Relaxed crystal structures

CaMo16O44 (R-3), relaxed in r2SCAN:
{"group": "R-3", "cell": {"a": 10.808, "c": 27.457}, "sites": [["Ca", "3a", 0, 0, 0], ["Mo", "6c", 0, 0, 0.1466], ["Mo", "6c", 0, 0, 0.3827], ["Mo", "18f", 0.0158, 0.4623, 0.1274], ["Mo", "18f", 0.0546, 0.5518, 0.3812], ["O", "6c", 0, 0, 0.0842], ["O", "18f", 0.0153, 0.852, 0.1673], ["O", "18f", 0.0172, 0.3989, 0.4176], ["O", "18f", 0.0257, 0.2318, 0.9728], ["O", "18f", 0.0416, 0.2261, 0.2491], ["O", "18f", 0.0463, 0.7779, 0.5004], ["O", "18f", 0.0601, 0.1637, 0.4196], ["O", "18f", 0.0675, 0.1669, 0.6645]]}
